Relaxed structures from a DFT study of TaN (P-6m2); WC-type structure, under a constant hydrostatic pressure of 8 GPa, in shear on (0001) along [1-100]

They can include metastable forms, forms that only their symmetry keeps from distorting, and reference structures, such as a clean host or a free molecule. Many lattices were held, and may come from another functional.

The crystal (TaN), relaxed in r2SCAN with the lattice free, under a hydrostatic pressure of 8 GPa:
{"group": "P-6m2", "cell": {"a": 2.914, "c": 2.867}, "sites": [["N", "1d", "1/3", "2/3", 0.5], ["Ta", "1a", 0, 0, 0]]}

The crystal (TaN), relaxed in r2SCAN with its shear strain held at 1.4% and its other strains free, under a hydrostatic pressure of 8 GPa:
{"group": "Cm", "cell": {"a": 5.048, "b": 2.914, "c": 2.867, "beta": 90.8}, "sites": [["N", "2a", 0.1666, 0.5, 0.5], ["Ta", "2a", 0, 0, 0]]}

The crystal (TaN), relaxed in r2SCAN with its shear strain held at 3.5% and its other strains free, under a hydrostatic pressure of 8 GPa:
{"group": "Cm", "cell": {"a": 5.049, "b": 2.914, "c": 2.87, "beta": 92.0}, "sites": [["N", "2a", 0.1664, 0.5, 0.5], ["Ta", "2a", 0.0002, 0, 0]]}

The crystal (TaN), relaxed in r2SCAN with its shear strain held at 7% and its other strains free, under a hydrostatic pressure of 8 GPa:
{"group": "Cm", "cell": {"a": 5.056, "b": 2.914, "c": 2.881, "beta": 93.99}, "sites": [["N", "2a", 0.1658, 0.5, 0.5002], ["Ta", "2a", 0.0009, 0, 0.9998]]}

The crystal (TaN), relaxed in r2SCAN with its shear strain held at 10.5% and its other strains free, under a hydrostatic pressure of 8 GPa:
{"group": "Cm", "cell": {"a": 5.069, "b": 2.911, "c": 2.898, "beta": 95.96}, "sites": [["N", "2a", 0.1643, 0.5, 0.5015], ["Ta", "2a", 0.0024, 0, 0.9985]]}

The crystal (TaN), relaxed in r2SCAN with its shear strain held at 14% and its other strains free, under a hydrostatic pressure of 8 GPa:
{"group": "Cm", "cell": {"a": 5.099, "b": 2.902, "c": 2.92, "beta": 97.9}, "sites": [["N", "2a", 0.3385, 0, 0.4949], ["Ta", "2a", 0.4949, 0.5, 0.0051]]}

The crystal (TaN), relaxed in r2SCAN with its shear strain held at 17.5% and its other strains free, under a hydrostatic pressure of 8 GPa:
{"group": "Cm", "cell": {"a": 5.14, "b": 2.891, "c": 2.946, "beta": 99.8}, "sites": [["N", "2a", 0.3428, 0, 0.4892], ["Ta", "2a", 0.4906, 0.5, 0.0108]]}

The crystal (TaN), relaxed in r2SCAN with its shear strain held at 21% and its other strains free, under a hydrostatic pressure of 8 GPa:
{"group": "Cm", "cell": {"a": 5.191, "b": 2.88, "c": 2.973, "beta": 101.68}, "sites": [["N", "2a", 0.1528, 0.5, 0.5167], ["Ta", "2a", 0.0139, 0, 0.9833]]}

The crystal (TaN), relaxed in r2SCAN with its shear strain held at 19.25% and its other strains free, under a hydrostatic pressure of 8 GPa:
{"group": "Cm", "cell": {"a": 5.165, "b": 2.886, "c": 2.96, "beta": 100.75}, "sites": [["N", "2a", 0.1551, 0.5, 0.5137], ["Ta", "2a", 0.0116, 0, 0.9863]]}

The crystal (TaN), relaxed in r2SCAN with its shear strain held at 16.36% and its other strains free, under a hydrostatic pressure of 8 GPa:
{"group": "Cm", "cell": {"a": 5.124, "b": 2.896, "c": 2.937, "beta": 99.19}, "sites": [["N", "2a", 0.3413, 0, 0.4912], ["Ta", "2a", 0.4921, 0.5, 0.0088]]}

The crystal (TaN), relaxed in PBEsol with the lattice free, under a hydrostatic pressure of 8 GPa:
{"group": "P-6m2", "cell": {"a": 2.903, "c": 2.855}, "sites": [["N", "1d", "1/3", "2/3", 0.5], ["Ta", "1a", 0, 0, 0]]}

The crystal (TaN), relaxed in PBEsol with its shear strain held at 1.4% and its other strains free, under a hydrostatic pressure of 8 GPa:
{"group": "Cm", "cell": {"a": 5.029, "b": 2.903, "c": 2.855, "beta": 90.8}, "sites": [["N", "2a", 0.1666, 0.5, 0.5], ["Ta", "2a", 0, 0, 0]]}

The crystal (TaN), relaxed in PBEsol with its shear strain held at 3.5% and its other strains free, under a hydrostatic pressure of 8 GPa:
{"group": "Cm", "cell": {"a": 5.03, "b": 2.903, "c": 2.858, "beta": 92.0}, "sites": [["N", "2a", 0.1664, 0.5, 0.5], ["Ta", "2a", 0.0002, 0, 0]]}

The crystal (TaN), relaxed in PBEsol with its shear strain held at 7% and its other strains free, under a hydrostatic pressure of 8 GPa:
{"group": "Cm", "cell": {"a": 5.036, "b": 2.903, "c": 2.868, "beta": 93.99}, "sites": [["N", "2a", 0.1657, 0.5, 0.5004], ["Ta", "2a", 0.001, 0, 0.9996]]}

The crystal (TaN), relaxed in PBEsol with its shear strain held at 10.5% and its other strains free, under a hydrostatic pressure of 8 GPa:
{"group": "Cm", "cell": {"a": 5.048, "b": 2.902, "c": 2.885, "beta": 95.96}, "sites": [["N", "2a", 0.1643, 0.5, 0.5015], ["Ta", "2a", 0.0024, 0, 0.9985]]}

The crystal (TaN), relaxed in PBEsol with its shear strain held at 14% and its other strains free, under a hydrostatic pressure of 8 GPa:
{"group": "Cm", "cell": {"a": 5.077, "b": 2.894, "c": 2.906, "beta": 97.9}, "sites": [["N", "2a", 0.3388, 0, 0.4946], ["Ta", "2a", 0.4945, 0.5, 0.0054]]}

The crystal (TaN), relaxed in PBEsol with its shear strain held at 17.5% and its other strains free, under a hydrostatic pressure of 8 GPa:
{"group": "Cm", "cell": {"a": 5.121, "b": 2.883, "c": 2.931, "beta": 99.81}, "sites": [["N", "2a", 0.3432, 0, 0.4886], ["Ta", "2a", 0.4901, 0.5, 0.0114]]}

The crystal (TaN), relaxed in PBEsol with its shear strain held at 21% and its other strains free, under a hydrostatic pressure of 8 GPa:
{"group": "Cm", "cell": {"a": 5.173, "b": 2.872, "c": 2.957, "beta": 101.7}, "sites": [["N", "2a", 0.3478, 0, 0.4828], ["Ta", "2a", 0.4856, 0.5, 0.0172]]}

The crystal (TaN), relaxed in PBEsol with its shear strain held at 12.25% and its other strains free, under a hydrostatic pressure of 8 GPa:
{"group": "Cm", "cell": {"a": 5.062, "b": 2.898, "c": 2.895, "beta": 96.94}, "sites": [["N", "2a", 0.1628, 0.5, 0.5033], ["Ta", "2a", 0.0038, 0, 0.9967]]}

The crystal (TaN), relaxed in PBEsol with its shear strain held at 15.66% and its other strains free, under a hydrostatic pressure of 8 GPa:
{"group": "Cm", "cell": {"a": 5.096, "b": 2.889, "c": 2.918, "beta": 98.81}, "sites": [["N", "2a", 0.3408, 0, 0.492], ["Ta", "2a", 0.4926, 0.5, 0.008]]}

The crystal (TaN), relaxed in RPBE with the lattice free, under a hydrostatic pressure of 8 GPa:
{"group": "P-6m2", "cell": {"a": 2.939, "c": 2.893}, "sites": [["N", "1d", "1/3", "2/3", 0.5], ["Ta", "1a", 0, 0, 0]]}

The crystal (TaN), relaxed in RPBE with its shear strain held at 1.4% and its other strains free, under a hydrostatic pressure of 8 GPa:
{"group": "Cm", "cell": {"a": 5.091, "b": 2.94, "c": 2.893, "beta": 90.8}, "sites": [["N", "2a", 0.3334, 0, 0.5], ["Ta", "2a", 0.5, 0.5, 0]]}

The crystal (TaN), relaxed in RPBE with its shear strain held at 3.5% and its other strains free, under a hydrostatic pressure of 8 GPa:
{"group": "Cm", "cell": {"a": 5.094, "b": 2.94, "c": 2.896, "beta": 92.0}, "sites": [["N", "2a", 0.1665, 0.5, 0.5], ["Ta", "2a", 0.0002, 0, 0]]}

The crystal (TaN), relaxed in RPBE with its shear strain held at 7% and its other strains free, under a hydrostatic pressure of 8 GPa:
{"group": "Cm", "cell": {"a": 5.1, "b": 2.94, "c": 2.906, "beta": 93.99}, "sites": [["N", "2a", 0.1658, 0.5, 0.5002], ["Ta", "2a", 0.0009, 0, 0.9998]]}

The crystal (TaN), relaxed in RPBE with its shear strain held at 10.5% and its other strains free, under a hydrostatic pressure of 8 GPa:
{"group": "Cm", "cell": {"a": 5.116, "b": 2.937, "c": 2.924, "beta": 95.96}, "sites": [["N", "2a", 0.1642, 0.5, 0.5016], ["Ta", "2a", 0.0025, 0, 0.9984]]}

The crystal (TaN), relaxed in RPBE with its shear strain held at 14% and its other strains free, under a hydrostatic pressure of 8 GPa:
{"group": "Cm", "cell": {"a": 5.146, "b": 2.929, "c": 2.945, "beta": 97.9}, "sites": [["N", "2a", 0.3388, 0, 0.4944], ["Ta", "2a", 0.4945, 0.5, 0.0056]]}

The crystal (TaN), relaxed in RPBE with its shear strain held at 17.5% and its other strains free, under a hydrostatic pressure of 8 GPa:
{"group": "Cm", "cell": {"a": 5.194, "b": 2.916, "c": 2.971, "beta": 99.81}, "sites": [["N", "2a", 0.3432, 0, 0.4882], ["Ta", "2a", 0.4901, 0.5, 0.0118]]}

The crystal (TaN), relaxed in RPBE with its shear strain held at 21% and its other strains free, under a hydrostatic pressure of 8 GPa:
{"group": "Cm", "cell": {"a": 5.249, "b": 2.904, "c": 2.998, "beta": 101.69}, "sites": [["N", "2a", 0.3476, 0, 0.4824], ["Ta", "2a", 0.4858, 0.5, 0.0176]]}

The crystal (TaN), relaxed in RPBE with its shear strain held at 12.25% and its other strains free, under a hydrostatic pressure of 8 GPa:
{"group": "Cm", "cell": {"a": 5.13, "b": 2.933, "c": 2.934, "beta": 96.94}, "sites": [["N", "2a", 0.3372, 0, 0.4965], ["Ta", "2a", 0.4962, 0.5, 0.0035]]}

The crystal (TaN), relaxed in RPBE with its shear strain held at 15.56% and its other strains free, under a hydrostatic pressure of 8 GPa:
{"group": "Cm", "cell": {"a": 5.166, "b": 2.923, "c": 2.957, "beta": 98.76}, "sites": [["N", "2a", 0.3407, 0, 0.4918], ["Ta", "2a", 0.4927, 0.5, 0.0082]]}
